Relaxed structures from a DFT study of CoCp(CO)2 adsorbed on TiN(111), with a full layer of O in the places of the next N, and H on one O in three

They can include metastable forms and reference structures, such as a clean host or a free molecule. Learned potentials proposed many of the starting structures, and made any amorphous part.

A slab (C7CoH9N36O26Ti48), relaxed in r2SCAN+rVV10 with the first 48 atoms held:
127
Lattice="10.3475 0 0 -5.1737 8.9612 0 0 0 31" pbc="T T F"
O 1.725 0 5
O 6.898 0 5
O -0.862 1.494 5
O 4.311 1.494 5
O 1.725 2.987 5
O 6.898 2.987 5
O -0.862 4.481 5
O 4.311 4.481 5
O -3.449 5.974 5
O 1.725 5.974 5
O -0.862 7.468 5
O 4.311 7.468 5
Ti 3.449 0 5.95
Ti 8.623 0 5.95
Ti 0.862 1.494 5.95
Ti 6.036 1.494 5.95
Ti -1.725 2.987 5.95
Ti 3.449 2.987 5.95
Ti 0.862 4.481 5.95
Ti 6.036 4.481 5.95
Ti -1.725 5.974 5.95
Ti 3.449 5.974 5.95
Ti -4.311 7.468 5.95
Ti 0.862 7.468 5.95
N 0 0 7.17
N 5.174 0 7.17
N 2.587 1.494 7.17
N 7.761 1.494 7.17
N 0 2.987 7.17
N 5.174 2.987 7.17
N -2.587 4.481 7.17
N 2.587 4.481 7.17
N 0 5.974 7.17
N 5.174 5.974 7.17
N -2.587 7.468 7.17
N 2.587 7.468 7.17
Ti 1.725 0 8.389
Ti 6.898 0 8.389
Ti -0.862 1.494 8.389
Ti 4.311 1.494 8.389
Ti 1.725 2.987 8.389
Ti 6.898 2.987 8.389
Ti -0.862 4.481 8.389
Ti 4.311 4.481 8.389
Ti -3.449 5.974 8.389
Ti 1.725 5.974 8.389
Ti -0.862 7.468 8.389
Ti 4.311 7.468 8.389
N 0.86 1.497 9.615
N 6.035 1.498 9.617
N -1.722 2.988 9.616
N 3.455 2.987 9.616
N 0.861 4.477 9.611
N 6.033 4.478 9.615
N -1.728 5.978 9.616
N 3.449 5.98 9.615
N -4.308 7.468 9.617
N 0.867 7.469 9.615
N -1.726 8.956 9.614
N 3.447 8.959 9.615
Ti 10.346 0 10.841
Ti 2.587 1.491 10.833
Ti 7.759 1.494 10.844
Ti 2.589 4.481 10.832
Ti 7.757 4.48 10.841
Ti -0.002 5.974 10.833
Ti 5.173 5.974 10.843
Ti 0 8.96 10.839
Ti 0 2.989 10.854
Ti 5.176 2.989 10.859
Ti -2.587 7.469 10.857
Ti 2.59 7.471 10.859
N -0.859 1.5 12.069
N 4.318 1.501 12.068
N 1.714 2.986 12.059
N 6.886 2.988 12.076
N -0.858 4.471 12.063
N 4.319 4.471 12.07
N -3.446 5.981 12.073
N 1.731 5.985 12.062
N -0.876 7.468 12.068
N 4.297 7.469 12.074
N -3.443 8.949 12.069
N 1.731 8.952 12.073
Ti 0.9 1.429 13.247
Ti 3.37 2.99 13.242
Ti 0.901 4.549 13.239
Ti -1.682 5.904 13.248
Ti 0.782 7.469 13.248
Ti 3.488 0.075 13.256
Ti 8.663 0.069 13.265
Ti 6.078 1.425 13.259
Ti 8.551 2.986 13.252
Ti 6.078 4.548 13.268
Ti 3.488 5.905 13.253
Ti 5.953 7.467 13.252
O 0 0.003 14.284
O 2.582 1.492 14.266
O 7.764 1.495 14.283
O -2.584 4.478 14.285
O 2.58 4.476 14.27
O -0.002 5.966 14.265
O 5.17 5.971 14.277
O -0.005 8.956 14.272
O 0.019 2.995 14.351
O 5.162 2.98 14.386
O -2.587 7.466 14.384
O 2.577 7.459 14.384
H 5.062 2.944 15.345
H 0.158 3.078 15.319
H 2.501 7.39 15.343
H -2.578 7.468 15.345
H -0.601 1.164 16.449
H -1.912 3.517 16.421
O 3.448 2.688 16.936
O 1.494 6.178 16.919
C 2.349 2.971 17.127
C 1.161 5.094 17.113
C -0.624 1.895 17.246
C -1.311 3.125 17.231
Co 0.748 3.472 17.5
C 0.075 1.802 18.5
C -1.036 3.792 18.476
H 0.712 0.984 18.798
H -1.401 4.769 18.751
C -0.216 2.954 19.278
H 0.152 3.172 20.267

A slab (C7CoH9N36O26Ti48), relaxed in r2SCAN+rVV10 with the first 48 atoms held:
127
Lattice="10.3475 0 0 -5.1737 8.9612 0 0 0 31" pbc="T T F"
O 1.725 0 5
O 6.898 0 5
O -0.862 1.494 5
O 4.311 1.494 5
O 1.725 2.987 5
O 6.898 2.987 5
O -0.862 4.481 5
O 4.311 4.481 5
O -3.449 5.974 5
O 1.725 5.974 5
O -0.862 7.468 5
O 4.311 7.468 5
Ti 3.449 0 5.95
Ti 8.623 0 5.95
Ti 0.862 1.494 5.95
Ti 6.036 1.494 5.95
Ti -1.725 2.987 5.95
Ti 3.449 2.987 5.95
Ti 0.862 4.481 5.95
Ti 6.036 4.481 5.95
Ti -1.725 5.974 5.95
Ti 3.449 5.974 5.95
Ti -4.311 7.468 5.95
Ti 0.862 7.468 5.95
N 0 0 7.17
N 5.174 0 7.17
N 2.587 1.494 7.17
N 7.761 1.494 7.17
N 0 2.987 7.17
N 5.174 2.987 7.17
N -2.587 4.481 7.17
N 2.587 4.481 7.17
N 0 5.974 7.17
N 5.174 5.974 7.17
N -2.587 7.468 7.17
N 2.587 7.468 7.17
Ti 1.725 0 8.389
Ti 6.898 0 8.389
Ti -0.862 1.494 8.389
Ti 4.311 1.494 8.389
Ti 1.725 2.987 8.389
Ti 6.898 2.987 8.389
Ti -0.862 4.481 8.389
Ti 4.311 4.481 8.389
Ti -3.449 5.974 8.389
Ti 1.725 5.974 8.389
Ti -0.862 7.468 8.389
Ti 4.311 7.468 8.389
N 0.859 1.498 9.615
N 6.034 1.499 9.615
N -1.721 2.988 9.617
N 3.454 2.99 9.615
N 0.861 4.477 9.615
N 6.035 4.478 9.615
N -1.725 5.977 9.616
N 3.448 5.977 9.617
N -4.308 7.467 9.615
N 0.866 7.467 9.616
N -1.727 8.958 9.612
N 3.445 8.958 9.613
Ti 2.586 1.496 10.832
Ti 7.759 1.493 10.839
Ti -2.586 4.48 10.844
Ti 2.587 4.48 10.843
Ti 0.001 5.971 10.841
Ti 5.174 5.973 10.841
Ti 0 8.96 10.833
Ti 5.171 8.96 10.833
Ti 0 2.99 10.859
Ti 5.175 2.991 10.859
Ti -2.586 7.469 10.854
Ti 2.587 7.468 10.857
N -0.86 1.503 12.067
N 4.317 1.505 12.063
N 1.712 2.989 12.07
N 6.887 2.988 12.073
N -0.856 4.471 12.077
N 4.319 4.469 12.074
N -3.445 5.98 12.069
N 1.729 5.98 12.073
N -0.873 7.466 12.064
N 4.298 7.467 12.069
N 1.732 8.949 12.068
N -3.445 8.952 12.059
Ti 3.489 0.068 13.239
Ti 0.904 1.427 13.241
Ti 6.077 1.425 13.248
Ti 0.78 7.47 13.248
Ti 5.961 7.469 13.245
Ti 8.668 0.071 13.256
Ti 3.369 2.986 13.254
Ti 8.542 2.99 13.259
Ti 6.075 4.549 13.264
Ti 0.9 4.551 13.268
Ti -1.689 5.912 13.253
Ti 3.49 5.903 13.252
O 2.585 1.485 14.27
O 7.758 1.486 14.272
O -2.588 4.484 14.283
O 2.586 4.476 14.277
O -0.004 5.975 14.285
O 5.176 5.976 14.283
O -0.007 8.955 14.264
O 5.174 8.956 14.267
O -0.001 2.974 14.385
O 5.171 2.974 14.385
O -2.59 7.489 14.351
O 2.585 7.467 14.384
H 0.018 2.869 15.344
H 5.149 2.876 15.344
H 2.58 7.474 15.345
H -2.595 7.653 15.318
H 6.447 6.048 16.386
H -1.209 6.077 16.482
O 0.578 1.388 16.927
O 4.58 1.36 16.931
C 3.79 0.546 17.122
C 1.357 0.563 17.119
C -3.29 6.39 17.211
C -1.883 6.404 17.262
Co -2.61 8.364 17.499
C -3.774 6.954 18.443
C -1.496 6.969 18.529
H 5.534 7.103 18.691
H -0.48 7.133 18.853
C -2.665 7.268 19.275
H -2.705 7.694 20.264

A slab (C7CoH9N36O26Ti48), relaxed in r2SCAN+rVV10 with the first 48 atoms held:
127
Lattice="10.3475 0 0 -5.1737 8.9612 0 0 0 31" pbc="T T F"
O 1.725 0 5
O 6.898 0 5
O -0.862 1.494 5
O 4.311 1.494 5
O 1.725 2.987 5
O 6.898 2.987 5
O -0.862 4.481 5
O 4.311 4.481 5
O -3.449 5.974 5
O 1.725 5.974 5
O -0.862 7.468 5
O 4.311 7.468 5
Ti 3.449 0 5.95
Ti 8.623 0 5.95
Ti 0.862 1.494 5.95
Ti 6.036 1.494 5.95
Ti -1.725 2.987 5.95
Ti 3.449 2.987 5.95
Ti 0.862 4.481 5.95
Ti 6.036 4.481 5.95
Ti -1.725 5.974 5.95
Ti 3.449 5.974 5.95
Ti -4.311 7.468 5.95
Ti 0.862 7.468 5.95
N 0 0 7.17
N 5.174 0 7.17
N 2.587 1.494 7.17
N 7.761 1.494 7.17
N 0 2.987 7.17
N 5.174 2.987 7.17
N -2.587 4.481 7.17
N 2.587 4.481 7.17
N 0 5.974 7.17
N 5.174 5.974 7.17
N -2.587 7.468 7.17
N 2.587 7.468 7.17
Ti 1.725 0 8.389
Ti 6.898 0 8.389
Ti -0.862 1.494 8.389
Ti 4.311 1.494 8.389
Ti 1.725 2.987 8.389
Ti 6.898 2.987 8.389
Ti -0.862 4.481 8.389
Ti 4.311 4.481 8.389
Ti -3.449 5.974 8.389
Ti 1.725 5.974 8.389
Ti -0.862 7.468 8.389
Ti 4.311 7.468 8.389
N 0.86 1.498 9.615
N 6.035 1.499 9.615
N -1.72 2.988 9.617
N 3.454 2.989 9.615
N 0.861 4.477 9.615
N 6.035 4.478 9.615
N -1.725 5.977 9.616
N 3.448 5.977 9.617
N -4.308 7.467 9.615
N 0.867 7.467 9.616
N -1.727 8.958 9.611
N 3.445 8.957 9.614
Ti 2.586 1.496 10.832
Ti 7.759 1.493 10.839
Ti -2.586 4.48 10.844
Ti 2.587 4.48 10.843
Ti 0.001 5.971 10.841
Ti 5.174 5.973 10.841
Ti 0.001 8.96 10.833
Ti 5.171 8.96 10.833
Ti 0 2.99 10.859
Ti 5.176 2.991 10.859
Ti -2.585 7.469 10.854
Ti 2.588 7.468 10.857
N -0.86 1.503 12.068
N 4.318 1.505 12.062
N 1.713 2.989 12.07
N 6.887 2.988 12.073
N -0.856 4.47 12.077
N 4.319 4.469 12.074
N -3.445 5.981 12.069
N 1.729 5.98 12.073
N -0.873 7.466 12.063
N 4.298 7.467 12.069
N 1.732 8.949 12.068
N -3.445 8.952 12.059
Ti 3.489 0.068 13.239
Ti 0.904 1.427 13.242
Ti 6.077 1.425 13.248
Ti 0.78 7.47 13.248
Ti 5.961 7.468 13.246
Ti 8.668 0.071 13.256
Ti 3.369 2.986 13.254
Ti 8.542 2.99 13.259
Ti 6.076 4.549 13.264
Ti 0.9 4.551 13.268
Ti -1.69 5.912 13.252
Ti 3.49 5.902 13.252
O 2.586 1.485 14.27
O 7.759 1.486 14.272
O -2.588 4.484 14.283
O 2.586 4.476 14.277
O -0.003 5.975 14.285
O 5.177 5.975 14.283
O -0.006 8.955 14.265
O 5.175 8.956 14.266
O 0 2.973 14.386
O 5.171 2.975 14.384
O -2.589 7.489 14.351
O 2.585 7.467 14.384
H 0.018 2.87 15.345
H 5.149 2.874 15.343
H 2.582 7.475 15.345
H -2.587 7.651 15.318
H 6.507 6.029 16.43
H -1.148 6.088 16.434
O 0.605 1.345 16.938
O 4.607 1.395 16.922
C 1.399 0.535 17.128
C 3.833 0.565 17.115
C -3.207 6.378 17.235
C -1.799 6.407 17.237
Co -2.541 8.359 17.501
C -3.655 6.934 18.484
C -1.377 6.978 18.489
H 5.66 7.071 18.769
H -0.352 7.154 18.778
C -2.523 7.262 19.277
H -2.534 7.688 20.267

A slab (C7CoH9N36O26Ti48), relaxed in r2SCAN+rVV10 with the first 48 atoms held:
127
Lattice="10.3475 0 0 -5.1737 8.9612 0 0 0 31" pbc="T T F"
O 1.725 0 5
O 6.898 0 5
O -0.862 1.494 5
O 4.311 1.494 5
O 1.725 2.987 5
O 6.898 2.987 5
O -0.862 4.481 5
O 4.311 4.481 5
O -3.449 5.974 5
O 1.725 5.974 5
O -0.862 7.468 5
O 4.311 7.468 5
Ti 3.449 0 5.95
Ti 8.623 0 5.95
Ti 0.862 1.494 5.95
Ti 6.036 1.494 5.95
Ti -1.725 2.987 5.95
Ti 3.449 2.987 5.95
Ti 0.862 4.481 5.95
Ti 6.036 4.481 5.95
Ti -1.725 5.974 5.95
Ti 3.449 5.974 5.95
Ti -4.311 7.468 5.95
Ti 0.862 7.468 5.95
N 0 0 7.17
N 5.174 0 7.17
N 2.587 1.494 7.17
N 7.761 1.494 7.17
N 0 2.987 7.17
N 5.174 2.987 7.17
N -2.587 4.481 7.17
N 2.587 4.481 7.17
N 0 5.974 7.17
N 5.174 5.974 7.17
N -2.587 7.468 7.17
N 2.587 7.468 7.17
Ti 1.725 0 8.389
Ti 6.898 0 8.389
Ti -0.862 1.494 8.389
Ti 4.311 1.494 8.389
Ti 1.725 2.987 8.389
Ti 6.898 2.987 8.389
Ti -0.862 4.481 8.389
Ti 4.311 4.481 8.389
Ti -3.449 5.974 8.389
Ti 1.725 5.974 8.389
Ti -0.862 7.468 8.389
Ti 4.311 7.468 8.389
N 0.862 1.498 9.616
N 6.034 1.497 9.617
N -1.719 2.986 9.615
N 3.453 2.989 9.617
N 0.861 4.478 9.615
N 6.034 4.476 9.613
N -1.725 5.978 9.615
N 3.445 5.978 9.615
N -4.307 7.468 9.613
N 0.865 7.469 9.617
N -1.726 8.959 9.614
N 3.446 8.957 9.613
Ti 0 0 10.833
Ti 5.173 0 10.844
Ti 2.588 1.496 10.841
Ti 7.76 1.492 10.839
Ti -2.585 4.477 10.833
Ti 2.587 4.48 10.843
Ti -0.001 5.975 10.841
Ti 5.17 5.972 10.831
Ti 0.003 2.99 10.857
Ti 5.175 2.988 10.859
Ti -2.585 7.471 10.854
Ti 2.586 7.469 10.859
N -0.857 1.503 12.067
N 4.316 1.501 12.075
N 1.714 2.988 12.074
N 6.886 2.985 12.069
N -0.855 4.47 12.069
N 4.316 4.469 12.07
N -3.445 5.98 12.057
N 1.729 5.984 12.072
N -0.873 7.468 12.07
N 4.295 7.467 12.064
N -3.442 8.953 12.063
N 1.73 8.951 12.073
Ti 0.902 1.422 13.247
Ti 8.54 2.991 13.249
Ti 6.074 4.551 13.248
Ti -1.686 5.909 13.246
Ti 5.958 7.469 13.233
Ti 3.486 0.062 13.259
Ti 8.662 0.071 13.255
Ti 6.075 1.423 13.259
Ti 3.371 2.986 13.261
Ti 0.905 4.553 13.259
Ti 3.492 5.907 13.253
Ti 0.784 7.469 13.258
O 2.583 1.487 14.285
O 7.763 1.492 14.272
O -2.588 4.482 14.266
O 2.586 4.481 14.277
O -0.007 5.973 14.283
O 5.177 5.974 14.27
O -5.171 8.956 14.265
O -0.008 8.957 14.283
O -0.004 2.983 14.383
O 5.181 2.991 14.386
O -2.609 7.451 14.35
O 2.594 7.469 14.384
H -0.02 2.971 15.345
H 5.253 3.053 15.346
H -2.756 7.367 15.317
H 2.683 7.494 15.344
H 3.044 0.437 16.438
H -0.721 7.102 16.426
O 6.294 4.317 16.938
O 4.243 7.754 16.919
C 6.596 5.411 17.128
C 5.349 7.5 17.112
C -1.341 7.471 17.232
C -2.075 8.673 17.239
Co -3.387 7.048 17.499
C -1.594 6.8 18.479
C -2.78 8.746 18.492
H 1.726 0.58 18.784
H -1.192 5.839 18.761
C -2.446 7.61 19.276
H -2.807 7.383 20.265

A slab (C7CoH9N36O26Ti48), relaxed in r2SCAN+rVV10 with the first 48 atoms held:
127
Lattice="10.3475 0 0 -5.1737 8.9612 0 0 0 31" pbc="T T F"
O 1.725 0 5
O 6.898 0 5
O -0.862 1.494 5
O 4.311 1.494 5
O 1.725 2.987 5
O 6.898 2.987 5
O -0.862 4.481 5
O 4.311 4.481 5
O -3.449 5.974 5
O 1.725 5.974 5
O -0.862 7.468 5
O 4.311 7.468 5
Ti 3.449 0 5.95
Ti 8.623 0 5.95
Ti 0.862 1.494 5.95
Ti 6.036 1.494 5.95
Ti -1.725 2.987 5.95
Ti 3.449 2.987 5.95
Ti 0.862 4.481 5.95
Ti 6.036 4.481 5.95
Ti -1.725 5.974 5.95
Ti 3.449 5.974 5.95
Ti -4.311 7.468 5.95
Ti 0.862 7.468 5.95
N 0 0 7.17
N 5.174 0 7.17
N 2.587 1.494 7.17
N 7.761 1.494 7.17
N 0 2.987 7.17
N 5.174 2.987 7.17
N -2.587 4.481 7.17
N 2.587 4.481 7.17
N 0 5.974 7.17
N 5.174 5.974 7.17
N -2.587 7.468 7.17
N 2.587 7.468 7.17
Ti 1.725 0 8.389
Ti 6.898 0 8.389
Ti -0.862 1.494 8.389
Ti 4.311 1.494 8.389
Ti 1.725 2.987 8.389
Ti 6.898 2.987 8.389
Ti -0.862 4.481 8.389
Ti 4.311 4.481 8.389
Ti -3.449 5.974 8.389
Ti 1.725 5.974 8.389
Ti -0.862 7.468 8.389
Ti 4.311 7.468 8.389
N 0.861 1.497 9.616
N 6.035 1.498 9.616
N -1.72 2.987 9.616
N 3.454 2.988 9.616
N 0.86 4.477 9.614
N 6.034 4.477 9.614
N -1.726 5.978 9.615
N 3.447 5.978 9.616
N -4.308 7.468 9.615
N 0.866 7.468 9.616
N -1.726 8.958 9.614
N 3.447 8.958 9.614
Ti 5.174 0 10.839
Ti 2.586 1.494 10.838
Ti 7.761 1.493 10.839
Ti 2.587 4.48 10.838
Ti 7.761 4.477 10.836
Ti -0.001 5.973 10.838
Ti 5.171 5.973 10.837
Ti 5.173 8.96 10.838
Ti 0.002 2.989 10.858
Ti 5.175 2.99 10.858
Ti -2.585 7.47 10.858
Ti 2.588 7.47 10.858
N -0.858 1.502 12.069
N 4.316 1.501 12.07
N 1.712 2.987 12.07
N 6.886 2.987 12.07
N -0.855 4.469 12.069
N 4.318 4.47 12.07
N -3.445 5.981 12.065
N 1.729 5.982 12.069
N -0.874 7.468 12.069
N 4.298 7.468 12.07
N -3.442 8.951 12.069
N 1.731 8.95 12.07
Ti 6.078 1.424 13.25
Ti 3.369 2.989 13.248
Ti 8.541 2.989 13.25
Ti -1.683 5.906 13.249
Ti 5.958 7.47 13.248
Ti 3.489 0.069 13.262
Ti 8.664 0.071 13.257
Ti 0.903 1.422 13.25
Ti 0.904 4.552 13.257
Ti 6.079 4.554 13.257
Ti 3.492 5.904 13.251
Ti 0.78 7.467 13.251
O 2.585 1.494 14.272
O 7.76 1.491 14.275
O 2.585 4.478 14.275
O 7.759 4.479 14.274
O -0.002 5.971 14.275
O 5.174 5.972 14.275
O -2.589 7.459 14.35
O 0.001 8.959 14.274
O 5.172 8.959 14.276
O -0.003 2.984 14.385
O 5.173 2.985 14.385
O 2.585 7.464 14.385
H -0.018 2.984 15.347
H 5.176 2.988 15.347
H -2.622 7.413 15.319
H 2.584 7.451 15.347
H 2.511 1.328 17.082
C 2.63 0.262 17.177
H -4.669 8.501 17.217
C -1.328 8.521 17.246
H -0.338 8.944 17.212
C -3.059 6.959 17.333
C -3.617 8.264 17.251
H 6.746 6.028 17.372
C -1.64 7.123 17.377
H -0.918 6.326 17.458
Co -2.472 8.126 18.957
C -3.504 8.928 20.071
C -1.478 7.506 20.212
O 0.974 0.507 20.808
O -0.808 7.089 21.048

A slab (C7CoH9N36O26Ti48), relaxed in rev-vdW-DF2 with the first 48 atoms held:
127
Lattice="10.362 0 0 -5.181 8.9737 0 0 0 31.0434" pbc="T T F"
O 1.727 0 5.007
O 6.908 0 5.007
O -0.863 1.496 5.007
O 4.317 1.496 5.007
O 1.727 2.991 5.007
O 6.908 2.991 5.007
O -0.863 4.487 5.007
O 4.317 4.487 5.007
O -3.454 5.982 5.007
O 1.727 5.982 5.007
O -0.863 7.479 5.007
O 4.317 7.479 5.007
Ti 3.454 0 5.958
Ti 8.635 0 5.958
Ti 0.863 1.496 5.958
Ti 6.045 1.496 5.958
Ti -1.727 2.991 5.958
Ti 3.454 2.991 5.958
Ti 0.863 4.487 5.958
Ti 6.045 4.487 5.958
Ti -1.727 5.982 5.958
Ti 3.454 5.982 5.958
Ti -4.317 7.479 5.958
Ti 0.863 7.479 5.958
N 0 0 7.18
N 5.181 0 7.18
N 2.591 1.496 7.18
N 7.772 1.496 7.18
N 0 2.991 7.18
N 5.181 2.991 7.18
N -2.591 4.487 7.18
N 2.591 4.487 7.18
N 0 5.982 7.18
N 5.181 5.982 7.18
N -2.591 7.479 7.18
N 2.591 7.479 7.18
Ti 1.727 0 8.401
Ti 6.908 0 8.401
Ti -0.863 1.496 8.401
Ti 4.317 1.496 8.401
Ti 1.727 2.991 8.401
Ti 6.908 2.991 8.401
Ti -0.863 4.487 8.401
Ti 4.317 4.487 8.401
Ti -3.454 5.982 8.401
Ti 1.727 5.982 8.401
Ti -0.863 7.479 8.401
Ti 4.317 7.479 8.401
N 0.861 1.501 9.629
N 6.043 1.501 9.629
N -1.723 2.993 9.63
N 3.459 2.994 9.629
N 0.862 4.483 9.629
N 6.044 4.484 9.628
N -1.728 5.985 9.629
N 3.453 5.986 9.63
N -4.314 7.478 9.628
N 0.868 7.477 9.629
N -1.729 8.971 9.625
N 3.45 8.97 9.627
Ti 5.182 -0.001 10.848
Ti 2.59 1.498 10.847
Ti 5.178 8.972 10.848
Ti 7.77 1.496 10.853
Ti 0 2.994 10.873
Ti 5.183 2.996 10.873
Ti -2.589 4.486 10.858
Ti 2.591 4.487 10.858
Ti 0 5.98 10.856
Ti 5.181 5.982 10.855
Ti -2.589 7.479 10.869
Ti 2.591 7.479 10.872
N -0.861 1.505 12.081
N 4.324 1.507 12.077
N 1.715 2.994 12.085
N 6.897 2.992 12.087
N -0.858 4.478 12.092
N 4.324 4.476 12.088
N -3.45 5.989 12.083
N 1.731 5.989 12.088
N -0.875 7.477 12.078
N 4.303 7.477 12.084
N -3.45 8.965 12.072
N 1.734 8.962 12.082
Ti 3.492 0.067 13.257
Ti 8.679 0.071 13.273
Ti 0.904 1.429 13.257
Ti 6.084 1.427 13.265
Ti 3.374 2.989 13.271
Ti 8.555 2.994 13.276
Ti 0.901 4.557 13.286
Ti 6.084 4.555 13.279
Ti -1.692 5.922 13.272
Ti 3.494 5.912 13.27
Ti 0.781 7.479 13.266
Ti 5.971 7.48 13.261
O 2.588 1.488 14.295
O 7.769 1.489 14.297
O -2.593 4.49 14.309
O 2.59 4.482 14.304
O -0.005 5.984 14.312
O 5.183 5.984 14.309
O -0.006 8.969 14.289
O 5.182 8.969 14.292
O -0.001 2.977 14.411
O 5.178 2.978 14.412
O -2.594 7.501 14.38
O 2.588 7.478 14.409
H 0.019 2.871 15.38
H 5.163 2.89 15.383
H 2.58 7.487 15.381
H -2.608 7.655 15.362
H 6.346 6.022 16.381
H -1.315 5.971 16.579
O 0.559 1.4 17.018
O 4.592 1.235 17.068
C 3.766 0.441 17.238
C 1.315 0.542 17.204
C -3.421 6.339 17.238
C -2.013 6.313 17.343
Co -2.695 8.303 17.579
C -3.935 6.906 18.462
C -1.657 6.854 18.637
H 5.375 7.08 18.676
H -0.642 6.98 19.005
C -2.847 7.176 19.345
H -2.914 7.589 20.346

A slab (C7CoH9N36O26Ti48), relaxed in vdW-DF2 with the first 48 atoms held:
127
Lattice="10.6041 0 0 -5.3021 9.1834 0 0 0 31.7688" pbc="T T F"
O 1.768 0 5.124
O 7.069 0 5.124
O -0.883 1.531 5.124
O 4.418 1.531 5.124
O 1.768 3.061 5.124
O 7.069 3.061 5.124
O -0.883 4.592 5.124
O 4.418 4.592 5.124
O -3.535 6.122 5.124
O 1.768 6.122 5.124
O -0.883 7.653 5.124
O 4.418 7.653 5.124
Ti 3.534 0 6.098
Ti 8.837 0 6.098
Ti 0.883 1.531 6.098
Ti 6.186 1.531 6.098
Ti -1.768 3.061 6.098
Ti 3.534 3.061 6.098
Ti 0.883 4.592 6.098
Ti 6.186 4.592 6.098
Ti -1.768 6.122 6.098
Ti 3.534 6.122 6.098
Ti -4.418 7.653 6.098
Ti 0.883 7.653 6.098
N 0 0 7.348
N 5.302 0 7.348
N 2.651 1.531 7.348
N 7.953 1.531 7.348
N 0 3.061 7.348
N 5.302 3.061 7.348
N -2.651 4.592 7.348
N 2.651 4.592 7.348
N 0 6.122 7.348
N 5.302 6.122 7.348
N -2.651 7.653 7.348
N 2.651 7.653 7.348
Ti 1.768 0 8.597
Ti 7.069 0 8.597
Ti -0.883 1.531 8.597
Ti 4.418 1.531 8.597
Ti 1.768 3.061 8.597
Ti 7.069 3.061 8.597
Ti -0.883 4.592 8.597
Ti 4.418 4.592 8.597
Ti -3.535 6.122 8.597
Ti 1.768 6.122 8.597
Ti -0.883 7.653 8.597
Ti 4.418 7.653 8.597
N -1.77 9.18 9.848
N 0.881 1.536 9.852
N 6.184 1.537 9.852
N -1.763 3.063 9.853
N 3.541 3.064 9.852
N 0.882 4.587 9.852
N 6.185 4.588 9.852
N -1.768 6.125 9.853
N 3.533 6.126 9.854
N -4.414 7.653 9.851
N 0.889 7.652 9.852
N 3.531 9.179 9.851
Ti 2.65 1.534 11.09
Ti 7.952 1.531 11.098
Ti 0 3.065 11.134
Ti 5.304 3.066 11.134
Ti -2.65 4.591 11.104
Ti 2.651 4.591 11.103
Ti 0 6.12 11.101
Ti 5.302 6.121 11.1
Ti -2.649 7.655 11.128
Ti 2.653 7.654 11.132
Ti 0.002 9.182 11.092
Ti 5.301 9.181 11.092
N -0.882 1.538 12.364
N 4.424 1.541 12.358
N 1.757 3.064 12.367
N 7.06 3.062 12.37
N -0.878 4.583 12.373
N 4.425 4.582 12.371
N -3.532 6.128 12.365
N 1.771 6.127 12.37
N -0.892 7.652 12.359
N 4.406 7.652 12.366
N -3.531 9.177 12.354
N 1.774 9.174 12.364
Ti 3.581 0.08 13.565
Ti 8.889 0.083 13.587
Ti 0.932 1.454 13.569
Ti 6.234 1.452 13.577
Ti 3.443 3.061 13.584
Ti 8.744 3.066 13.59
Ti 0.927 4.674 13.599
Ti 6.231 4.672 13.596
Ti -1.725 6.05 13.579
Ti 3.583 6.041 13.582
Ti 0.789 7.656 13.578
Ti 6.097 7.654 13.575
O 2.651 1.524 14.603
O 7.952 1.524 14.607
O -2.652 4.596 14.619
O 2.651 4.588 14.614
O -0.004 6.125 14.622
O 5.306 6.125 14.62
O -5.3 9.179 14.6
O -0.006 9.179 14.599
O 0 3.047 14.728
O 5.3 3.049 14.724
O -2.653 7.675 14.69
O 2.65 7.654 14.724
H 0.013 2.962 15.696
H 5.283 2.964 15.692
H 2.65 7.661 15.693
H -2.649 7.806 15.663
H -1.115 6.259 16.946
H 6.792 6.139 16.973
O 0.598 1.322 17.42
O 4.761 1.458 17.38
C 1.435 0.546 17.624
C 3.978 0.63 17.593
C -1.766 6.573 17.749
C -3.176 6.514 17.761
Co -2.552 8.613 18.003
C -3.628 7.068 19.023
C -1.34 7.161 19.004
H 5.946 7.166 19.324
H -0.316 7.342 19.289
C -2.489 7.412 19.811
H -2.498 7.824 20.805
